Relaxed structures from a DFT study of the gas-phase abstraction Nb(CH3)3Cl2 + H → Nb(CH3)3Cl + HCl

They can include metastable forms and fragments. Learned potentials proposed many of the starting structures.

A free molecule (3 C, 1 Cl, 9 H and 1 Nb atoms, doublet), relaxed in ωB97X-D3(BJ):
14
pbc="F F F"
Nb 0.267 -0.434 0.387
C -1.079 -1.263 -1.037
H -1.461 -0.516 -1.756
H -0.47 -1.997 -1.603
H -1.935 -1.802 -0.595
C 1.765 0.639 -0.676
H 1.158 1.337 -1.291
H 2.375 0.029 -1.364
H 2.438 1.246 -0.046
C -0.961 0.975 1.403
H -1.815 0.529 1.944
H -0.29 1.44 2.152
H -1.337 1.776 0.742
Cl 1.344 -1.959 1.741

The products' complex (3 C, 2 Cl, 10 H and 1 Nb atoms, doublet), relaxed in ωB97X-D3(BJ):
16
pbc="F F F"
Nb 0.193 -0.391 0.288
C -0.897 0.763 1.736
H -1.862 1.127 1.341
H -1.099 0.173 2.646
H -0.296 1.646 2.029
C 1.96 0.446 -0.631
H 2.198 1.448 -0.227
H 2.822 -0.21 -0.422
H 1.855 0.523 -1.727
C -1.051 -1.691 -0.888
H -0.345 -2.136 -1.619
H -1.442 -2.521 -0.272
H -1.889 -1.258 -1.46
Cl 1.257 -1.875 1.707
Cl -0.961 1.431 -1.466
H -0.442 2.524 -1.035

The products' complex (3 C, 2 Cl, 10 H and 1 Nb atoms, doublet), relaxed in ωB97X-D3(BJ):
16
pbc="F F F"
Nb 0.017 0.32 -0.404
C 2.017 0.451 0.397
H 2.539 1.303 -0.07
H 2.604 -0.46 0.174
H 2.02 0.613 1.489
C -1.548 1.437 0.558
H -2.236 1.874 -0.187
H -2.151 0.939 1.337
H -1.014 2.281 1.042
C -0.643 -1.521 -1.294
H -1.134 -1.339 -2.266
H 0.241 -2.163 -1.475
H -1.345 -2.083 -0.653
Cl 0.389 1.541 -2.332
Cl -0.305 -1.127 1.942
H 0.549 -2.066 1.743
